Relaxed point defects in InS (Pnnm)

Each is one defect in a periodic cell, named by the atoms that it adds and removes. Nearby atoms may have rearranged, and its site needn't be the most stable one. Unless it was free, the lattice is the bulk crystal's, which may come from another functional.

Cr in place of one In atom (CrIn23S24, charge +3, atomic moments summing to 2 μB), loosely relaxed in r2SCAN:
48
Lattice="9.4055 0 3.9639 4.7028 10.6583 0 0 0 11.8917" pbc="T T T"
S 1.597 1.699 1.594
In 2.873 3.891 1.909
S 7.263 9.093 1.993
In 6.586 6.707 2.082
Cr 9.401 1.876 3.862
S 4.412 3.563 3.883
S 9.198 4.075 3.938
In 5.397 1.27 3.977
S 4.947 6.958 3.973
S 9.692 7.096 3.972
In 13.139 8.697 3.984
In 4.196 9.358 4.036
In 8.82 9.458 3.979
S 7.101 1.694 5.84
S 2.076 1.651 5.9
In 2.914 3.999 5.932
In 7.634 4.156 5.995
In 11.082 6.46 6.029
In 6.472 6.677 5.965
S 11.927 8.933 6.048
S 7.271 9.034 5.954
In 5.475 1.238 7.913
In 9.877 1.301 7.853
S 4.472 3.549 7.93
S 9.23 3.728 7.894
In 4.227 9.357 7.872
In 8.876 9.409 7.916
S 4.959 6.969 7.965
S 9.613 6.999 8.005
In 6.661 6.677 9.822
S 7.036 1.676 9.909
In 7.689 4.113 9.868
S 11.973 8.96 9.917
S 7.305 9.093 9.911
In 2.996 3.916 9.957
In 11.229 6.566 9.954
S 1.644 1.735 10.193
In 9.894 1.315 11.836
S 9.238 3.746 11.828
In 5.541 1.187 11.912
S 4.564 3.512 11.935
S 5.113 6.762 11.893
S 9.622 7.014 11.913
In 8.846 9.412 11.926
In 7.655 4.145 13.748
In 11.149 6.469 13.845
S 11.964 8.95 13.79
S 7.231 1.677 14.079

Cr in place of one In atom (CrIn23S24, charge +1, atomic moments summing to 2 μB), relaxed in r2SCAN:
48
Lattice="9.4055 0 3.9639 4.7028 10.6583 0 0 0 11.8917" pbc="T T T"
S 1.856 1.693 1.762
In 2.974 4.015 1.931
In 6.472 6.641 1.977
S 7.297 9 1.982
S 4.428 3.522 3.928
S 9.157 3.759 3.937
In 5.374 1.192 3.977
Cr 9.893 1.651 3.958
S 4.93 6.967 3.971
S 9.665 6.965 3.974
In 8.856 9.344 3.968
S 6.966 1.649 5.925
In 2.902 3.984 5.944
In 11.239 6.572 5.937
S 7.282 8.965 5.941
S 11.99 8.972 5.904
S 2.07 1.63 5.963
In 7.627 4.081 5.989
In 6.474 6.605 5.955
In 5.393 1.199 7.923
S 4.445 3.539 7.941
S 9.222 3.669 7.916
S 4.94 6.967 7.947
S 9.692 6.963 7.925
In 8.88 9.336 7.905
In 13.506 9.335 7.911
In 9.854 1.248 7.958
S 6.958 1.654 9.911
In 2.983 4.018 9.947
In 7.664 4.08 9.897
In 11.209 6.547 9.93
In 6.502 6.609 9.926
S 11.963 8.944 9.899
S 7.327 8.976 9.885
S 1.893 1.678 10.139
In 5.427 1.193 11.913
In 9.863 1.246 11.894
S 4.566 3.577 11.893
S 9.205 3.664 11.882
S 9.659 6.97 11.918
S 4.956 7.061 11.89
In 13.507 9.332 11.896
In 8.861 9.357 11.89
In 7.585 4.098 13.795
S 6.987 1.655 13.928
In 11.223 6.574 13.89
S 11.968 8.976 13.883
In 13.589 9.498 15.832

Cr in place of one In atom (CrIn23S24, charge -1, atomic moments summing to 3.3 μB), relaxed in r2SCAN:
48
Lattice="9.4055 0 3.9639 4.7028 10.6583 0 0 0 11.8917" pbc="T T T"
S 1.935 1.673 1.919
In 2.852 3.988 1.969
In 6.455 6.596 1.971
S 7.285 8.973 1.992
Cr 9.878 1.531 3.95
S 4.447 3.615 3.931
S 9.271 3.797 3.94
In 0.547 1.237 3.957
In 5.344 1.263 3.974
S 4.94 7.002 3.986
S 9.673 7.02 3.974
In 8.878 9.385 3.951
S 2.119 1.656 5.944
S 6.911 1.695 5.934
In 2.916 4.027 5.93
In 7.708 4.095 5.922
In 11.241 6.593 5.948
S 7.301 8.987 5.93
S 11.985 8.962 5.905
In 6.506 6.608 5.952
In 0.569 1.241 7.937
In 5.31 1.269 7.913
S 4.46 3.634 7.921
S 4.945 7.017 7.921
S 9.635 6.968 7.923
In 8.876 9.361 7.913
In 13.475 9.371 7.898
S 9.161 3.641 7.951
S 6.842 1.668 9.925
In 2.863 3.994 9.892
In 7.593 4.071 9.902
In 6.451 6.602 9.932
In 11.149 6.563 9.924
S 11.933 8.95 9.896
S 7.309 8.962 9.888
S 1.984 1.662 9.968
S 9.17 3.643 11.843
In 5.312 1.26 11.932
S 4.434 3.61 11.883
S 4.919 7.008 11.901
S 9.612 6.978 11.91
In 8.829 9.38 11.903
In 13.473 9.386 11.896
In 4.354 9.535 11.876
S 6.93 1.689 13.913
In 7.689 4.1 13.864
In 11.227 6.595 13.875
S 11.978 8.962 13.877

Cr in place of one In atom (CrIn23S24, charge -3, atomic moments summing to 3.3 μB), loosely relaxed in r2SCAN:
48
Lattice="9.4055 0 3.9639 4.7028 10.6583 0 0 0 11.8917" pbc="T T T"
S 2.067 1.701 1.935
In 6.428 6.573 1.972
S 7.272 8.946 2.033
In 2.96 4.008 2.062
S 9.419 3.925 3.744
In 0.58 1.266 3.904
Cr 9.785 1.613 4.009
S 4.921 6.988 4
S 9.678 7.063 4.027
In 8.876 9.45 4.009
S 4.529 3.641 4.06
In 5.467 1.268 4.434
S 7.847 1.587 5.431
In 7.887 4.09 5.79
In 6.523 6.561 5.946
S 2.081 1.666 5.992
In 2.907 4.049 5.982
In 11.253 6.609 6.005
S 7.271 8.943 5.963
S 12.015 8.974 5.95
In 5.213 1.288 7.429
S 4.912 6.982 7.906
In 13.518 9.389 7.934
S 4.347 3.659 8.002
S 9.206 3.675 7.952
S 9.589 6.942 7.951
In 8.843 9.384 8.041
S 6.705 1.628 9.749
In 7.511 3.971 9.836
In 11.105 6.553 9.936
S 11.926 8.938 9.892
In 2.767 4 9.952
In 6.351 6.503 9.964
S 7.163 8.872 9.953
S 1.915 1.641 10.071
S 9.093 3.623 11.808
In 4.374 9.568 11.837
In 5.277 1.263 11.864
S 4.414 3.63 11.872
S 4.83 6.984 11.937
S 9.587 7.009 11.927
In 8.732 9.404 11.894
In 13.472 9.367 11.881
In 9.938 1.247 11.958
In 7.626 4.047 13.847
S 6.74 1.709 13.912
In 11.205 6.627 13.908
S 11.958 8.998 13.861

Cr in place of one In atom (CrIn23S24, charge -2, atomic moments summing to 3.9 μB), relaxed in r2SCAN:
48
Lattice="9.4055 0 3.9639 4.7028 10.6583 0 0 0 11.8917" pbc="T T T"
S 1.832 1.661 1.754
In 2.82 3.95 1.891
In 6.443 6.59 1.96
S 7.272 8.959 1.975
Cr 9.59 1.584 3.834
S 4.443 3.562 3.853
In 8.879 9.406 3.91
In 5.45 1.246 3.953
S 9.316 3.923 4.036
S 4.92 6.989 3.976
S 9.695 7.055 3.96
S 2.106 1.648 5.893
In 2.937 4.006 5.883
In 11.246 6.579 5.947
S 7.3 8.985 5.904
S 11.972 8.959 5.911
S 6.88 1.71 6.022
In 7.69 4.11 5.955
In 6.475 6.615 5.952
In 9.946 1.247 7.829
In 0.614 1.252 7.949
S 4.458 3.639 7.901
S 4.889 7.006 7.897
S 9.627 6.956 7.92
In 8.853 9.348 7.917
In 13.475 9.373 7.891
In 5.286 1.263 7.988
S 9.154 3.647 7.974
S 7.234 8.922 9.835
In 2.886 3.996 9.892
In 7.574 4.034 9.938
In 11.155 6.55 9.917
In 6.406 6.563 9.909
S 11.931 8.948 9.888
S 6.814 1.649 9.994
S 2.007 1.681 9.978
In 8.812 9.384 11.83
S 4.463 3.644 11.876
S 9.188 3.648 11.86
S 9.577 6.94 11.868
S 4.906 7.02 11.901
In 13.479 9.407 11.886
In 4.331 9.551 11.874
In 5.392 1.254 12.171
In 11.214 6.599 13.831
S 11.964 8.968 13.847
In 7.765 4.14 13.938
S 7.413 1.655 14.257

Cr in place of one In atom (CrIn23S24, atomic moments summing to 2.6 μB), loosely relaxed in r2SCAN:
48
Lattice="9.4055 0 3.9639 4.7028 10.6583 0 0 0 11.8917" pbc="T T T"
S 1.694 1.654 1.691
In 2.806 3.915 1.911
In 6.455 6.655 1.963
S 7.32 9.011 1.988
Cr 9.433 1.602 3.932
S 4.37 3.513 3.89
S 9.257 3.911 3.929
In 5.4 1.232 3.969
S 4.945 6.983 3.98
S 9.698 7.011 3.97
In 8.911 9.367 3.954
S 7.081 1.704 5.842
S 2.065 1.62 5.947
In 2.902 3.966 5.946
In 7.727 4.168 5.94
In 11.258 6.555 5.946
S 11.979 8.939 5.915
S 7.337 8.999 5.937
In 6.499 6.649 5.958
In 5.433 1.214 7.906
In 9.897 1.229 7.893
S 9.204 3.655 7.934
S 9.675 6.928 7.936
S 4.964 6.991 7.945
In 8.955 9.32 7.892
In 13.477 9.342 7.904
S 4.42 3.516 7.959
S 6.949 1.67 9.922
In 7.659 4.101 9.903
In 11.199 6.527 9.933
In 6.513 6.636 9.936
S 11.939 8.929 9.902
S 7.399 8.99 9.894
In 2.874 3.902 9.98
S 1.746 1.631 10.194
In 5.46 1.199 11.948
In 9.915 1.228 11.929
S 4.515 3.532 11.929
S 9.211 3.653 11.86
S 9.648 6.93 11.917
S 4.944 7.039 11.883
In 8.918 9.334 11.929
In 13.48 9.344 11.901
In 4.28 9.52 11.866
In 7.692 4.181 13.832
In 11.263 6.544 13.885
S 11.961 8.937 13.87
S 7.151 1.695 14.033

Cr in place of one In atom (CrIn23S24, charge +2, atomic moments summing to 2.6 μB), loosely relaxed in r2SCAN:
48
Lattice="9.4055 0 3.9639 4.7028 10.6583 0 0 0 11.8917" pbc="T T T"
S 1.645 1.7 1.678
In 2.877 3.922 1.931
S 7.249 9.062 1.97
In 6.558 6.667 2.058
S 4.407 3.562 3.909
In 13.104 8.704 3.936
In 8.81 9.446 3.947
In 5.391 1.268 3.974
Cr 9.431 1.821 3.972
S 9.257 4.046 3.952
S 4.923 6.985 3.961
S 9.714 7.101 3.957
In 4.197 9.377 4.014
S 7.153 1.701 5.796
S 7.267 9.012 5.923
S 2.088 1.65 5.964
In 2.903 4.002 5.952
In 7.683 4.18 5.98
In 11.12 6.481 6.008
In 6.45 6.645 5.951
S 11.927 8.963 6.021
In 4.213 9.382 7.849
In 5.479 1.244 7.906
In 9.897 1.304 7.934
S 4.462 3.548 7.945
S 9.235 3.719 7.922
S 4.939 6.992 7.945
In 8.877 9.408 7.87
S 9.632 7.01 7.967
In 6.648 6.662 9.792
S 7.004 1.684 9.914
In 7.696 4.11 9.895
In 11.225 6.574 9.931
S 11.976 8.965 9.898
S 7.316 9.077 9.87
In 2.961 3.906 9.973
S 1.682 1.692 10.251
In 5.515 1.207 11.932
In 9.923 1.302 11.932
S 4.545 3.53 11.94
S 9.235 3.717 11.865
S 5.103 6.795 11.854
S 9.617 7.025 11.879
In 8.829 9.424 11.9
S 11.93 8.946 13.746
In 7.677 4.159 13.81
In 11.136 6.46 13.81
S 7.171 1.687 14.046
